Relaxed structures: R-3m RbHoSe2(11-20) on Pnnm InS(010)

2 cells of RbHoSe2(11-20) on 6 of InS(010), with [1-10-1] along [001]; the film is strained by −2.6% and −4.3% in the plane and +1.8% along its normal. The learned potential PET-MAD placed the film on the substrate, for up to three pairs of terminations. DFT then relaxed up to 6 Å on each side of the interface, with the rest of the substrate held and the rest of the film rigid, and the same atoms of each slab alone.

The interface (18 Ho, 60 In, 18 Rb, 60 S and 36 Se atoms), relaxed in r2SCAN+rVV10:
192
Lattice="-7.9088 0 0 -3.9544 -13.463 0 0 0 60.48" pbc="T T F"
S -9.901 -11.624 7.524
S -5.947 -11.624 7.524
S -9.901 -7.136 7.524
S -5.947 -7.136 7.524
S -5.947 -2.648 7.524
S -1.993 -2.648 7.524
In -7.928 -12.678 8.508
In -3.974 -12.678 8.508
In -7.928 -8.19 8.508
In -3.974 -8.19 8.508
In -7.928 -3.702 8.508
In -3.974 -3.702 8.508
In -7.908 -9.539 10.935
In -3.953 -9.539 10.935
In -7.908 -5.051 10.935
In -3.953 -5.051 10.935
In -7.908 -0.563 10.935
In -3.953 -0.563 10.935
S -9.886 -11.134 11.271
S -5.932 -11.134 11.271
S -5.932 -6.647 11.271
S -1.977 -6.647 11.271
S -5.932 -2.159 11.271
S -1.977 -2.159 11.271
S -7.909 -13.378 13.367
S -3.954 -13.378 13.367
S -7.909 -8.891 13.367
S -3.954 -8.891 13.367
S -7.909 -4.403 13.367
S -3.954 -4.403 13.367
In -9.886 -11.779 13.728
In -5.932 -11.779 13.728
In -9.886 -7.292 13.728
In -5.932 -7.292 13.728
In -5.932 -2.804 13.728
In -1.977 -2.804 13.728
In -9.886 -10.659 16.278
In -5.932 -10.659 16.278
In -5.932 -6.171 16.278
In -1.977 -6.171 16.278
In -5.932 -1.684 16.278
In -1.977 -1.684 16.278
S -7.909 -9.06 16.639
S -3.954 -9.06 16.639
S -7.909 -4.572 16.639
S -3.954 -4.572 16.639
S -7.909 -0.085 16.639
S -3.954 -0.085 16.639
S -9.886 -11.304 18.717
S -5.932 -11.304 18.717
S -9.886 -6.816 18.717
S -5.932 -6.816 18.717
S -5.932 -2.328 18.717
S -1.977 -2.328 18.717
In -7.909 -12.903 19.078
In -3.954 -12.903 19.078
In -7.909 -8.415 19.078
In -3.954 -8.415 19.078
In -7.909 -3.928 19.078
In -3.954 -3.928 19.078
In -7.909 -9.535 21.628
In -3.954 -9.535 21.628
In -7.909 -5.048 21.628
In -3.954 -5.048 21.628
In -7.909 -0.56 21.628
In -3.954 -0.56 21.628
S -9.886 -11.135 21.989
S -5.932 -11.135 21.989
S -5.932 -6.647 21.989
S -1.977 -6.647 21.989
S -5.932 -2.159 21.989
S -1.977 -2.159 21.989
S -7.909 -13.378 24.067
S -3.954 -13.378 24.067
S -7.909 -8.891 24.067
S -3.954 -8.891 24.067
S -7.909 -4.403 24.067
S -3.954 -4.403 24.067
In -9.886 -11.779 24.428
In -5.932 -11.779 24.428
In -9.886 -7.292 24.428
In -5.932 -7.292 24.428
In -5.932 -2.804 24.428
In -1.977 -2.804 24.428
In -9.886 -10.659 26.978
In -5.932 -10.659 26.978
In -5.932 -6.171 26.978
In -1.977 -6.171 26.978
In -5.932 -1.684 26.978
In -1.977 -1.684 26.978
S -7.909 -9.06 27.339
S -3.954 -9.06 27.339
S -7.909 -4.572 27.339
S -3.954 -4.572 27.339
S -7.909 -0.085 27.339
S -3.954 -0.085 27.339
S -5.954 -2.599 29.349
S -6.075 -6.769 29.39
S -2.069 -6.732 29.44
S -1.85 -2.428 29.446
S -5.872 -11.314 29.477
S -9.692 -11.247 29.453
In -3.797 -12.718 29.737
In -4.067 -8.352 29.734
In -3.791 -4.011 29.718
In -8.052 -8.399 29.827
In -7.753 -12.999 29.917
In -7.904 -4.365 29.878
In -6.959 -1.291 31.385
In -4.776 -9.363 32.173
In -4.294 -4.868 32.195
In -8.719 -9.132 32.504
In -3.2 -0.858 32.563
In -7.842 -5.084 32.743
S -5.763 -6.821 32.779
S -5.252 -2.425 32.833
S -6.765 -10.63 33.013
S -0.901 -1.838 32.954
S -10.705 -10.461 33.118
S -2.319 -4.999 33.656
Rb -10.334 -13.317 34.821
Se -8.796 -7.969 35.031
Se -7.003 -4.582 35.233
Se -3.336 -0.998 35.3
Rb -4.053 -6.798 35.432
Ho -1.41 -3.031 35.419
Se -4.85 -11.552 35.746
Ho -6.963 -9.957 35.672
Rb -5.137 -2.954 37.338
Rb -3.03 -9.64 37.386
Ho -8.06 -6.382 37.354
Ho -6.077 -13.114 37.545
Se -8.3 -11.389 37.546
Se -2.376 -4.663 37.493
Se -8.025 -1.567 37.454
Se -5.976 -8.216 37.603
Rb -10.132 -13.182 39.544
Se -6.987 -4.862 39.534
Se -9.213 -7.902 39.554
Ho -1.21 -3.055 39.611
Se -3.328 -1.248 39.635
Se -5.001 -11.567 39.692
Ho -7.143 -9.793 39.671
Rb -4.162 -6.398 39.659
Ho -6.149 -13.148 41.732
Se -8.281 -11.344 41.734
Rb -3.183 -9.778 41.733
Se -5.993 -8.213 41.732
Ho -8.126 -6.416 41.732
Se -2.349 -4.612 41.734
Rb -5.16 -3.047 41.733
Se -7.97 -1.482 41.732
Rb -10.103 -13.144 43.859
Se -5.004 -11.579 43.859
Ho -7.137 -9.782 43.859
Se -9.269 -7.978 43.861
Rb -4.172 -6.413 43.859
Se -6.981 -4.848 43.859
Ho -1.206 -3.05 43.859
Se -3.338 -1.247 43.861
Ho -6.149 -13.148 45.986
Se -8.281 -11.344 45.987
Rb -3.183 -9.778 45.986
Se -5.993 -8.213 45.986
Ho -8.126 -6.416 45.986
Se -2.349 -4.612 45.987
Rb -5.16 -3.047 45.986
Se -7.97 -1.482 45.986
Rb -10.101 -13.146 48.067
Ho -7.136 -9.78 48.071
Rb -4.169 -6.415 48.067
Ho -1.205 -3.049 48.071
Se -5.025 -11.597 48.157
Se -9.247 -7.962 48.159
Se -7.002 -4.865 48.157
Se -3.315 -1.231 48.159
Se -8.347 -11.421 50.208
Se -5.923 -8.139 50.206
Se -2.415 -4.689 50.208
Se -7.9 -1.407 50.206
Ho -6.146 -13.146 50.433
Rb -3.182 -9.783 50.409
Ho -8.123 -6.415 50.433
Rb -5.159 -3.052 50.409
Ho -7.134 -9.781 51.998
Ho -1.202 -3.05 51.998
Se -5.132 -11.491 52.545
Se -9.139 -8.075 52.539
Se -7.109 -4.759 52.545
Se -3.207 -1.344 52.539
Rb -10.1 -13.149 52.884
Rb -4.168 -6.418 52.884

The strained slab of R-3m RbHoSe2(11-20) alone (18 Ho, 18 Rb and 36 Se atoms), relaxed in r2SCAN+rVV10:
72
Lattice="-7.9088 0 0 -3.9544 -13.463 0 0 0 32" pbc="T T F"
Rb -10.099 -13.145 7.016
Rb -4.167 -6.414 7.016
Se -5.144 -11.48 7.368
Se -9.124 -8.08 7.37
Se -7.121 -4.748 7.368
Se -3.192 -1.348 7.37
Ho -7.133 -9.779 7.925
Ho -1.201 -3.047 7.925
Ho -6.145 -13.145 9.451
Rb -3.18 -9.78 9.491
Ho -8.122 -6.413 9.451
Rb -5.157 -3.049 9.491
Se -8.332 -11.411 9.684
Se -5.935 -8.146 9.684
Se -2.4 -4.68 9.684
Se -7.912 -1.414 9.684
Se -5.036 -11.604 11.717
Se -9.232 -7.953 11.716
Se -7.014 -4.873 11.717
Se -3.3 -1.222 11.716
Rb -10.099 -13.144 11.797
Ho -7.134 -9.779 11.818
Rb -4.168 -6.412 11.797
Ho -1.202 -3.047 11.818
Ho -6.146 -13.146 13.873
Se -8.278 -11.342 13.875
Rb -3.181 -9.777 13.874
Se -5.99 -8.212 13.873
Ho -8.123 -6.415 13.873
Se -2.347 -4.611 13.875
Rb -5.158 -3.045 13.874
Se -7.968 -1.48 13.873
Rb -10.101 -13.142 16
Se -5.002 -11.577 16
Ho -7.135 -9.78 16
Se -9.267 -7.977 16.002
Rb -4.169 -6.411 16
Se -6.979 -4.846 16
Ho -1.203 -3.049 16
Se -3.335 -1.245 16.002
Ho -6.146 -13.146 18.127
Se -8.278 -11.342 18.128
Rb -3.181 -9.777 18.127
Se -5.99 -8.212 18.127
Ho -8.123 -6.415 18.127
Se -2.347 -4.611 18.128
Rb -5.158 -3.045 18.127
Se -7.968 -1.48 18.127
Rb -10.098 -13.145 20.208
Ho -7.134 -9.778 20.212
Rb -4.167 -6.413 20.208
Ho -1.202 -3.047 20.212
Se -5.023 -11.595 20.298
Se -9.244 -7.961 20.3
Se -7 -4.864 20.298
Se -3.313 -1.229 20.3
Se -8.345 -11.419 22.349
Se -5.92 -8.137 22.347
Se -2.413 -4.688 22.349
Se -7.897 -1.406 22.347
Ho -6.143 -13.145 22.574
Rb -3.179 -9.782 22.55
Ho -8.12 -6.413 22.574
Rb -5.156 -3.05 22.55
Ho -7.131 -9.779 24.139
Ho -1.2 -3.048 24.139
Se -5.129 -11.489 24.686
Se -9.136 -8.074 24.68
Se -7.106 -4.757 24.686
Se -3.204 -1.342 24.68
Rb -10.097 -13.148 25.024
Rb -4.166 -6.416 25.024
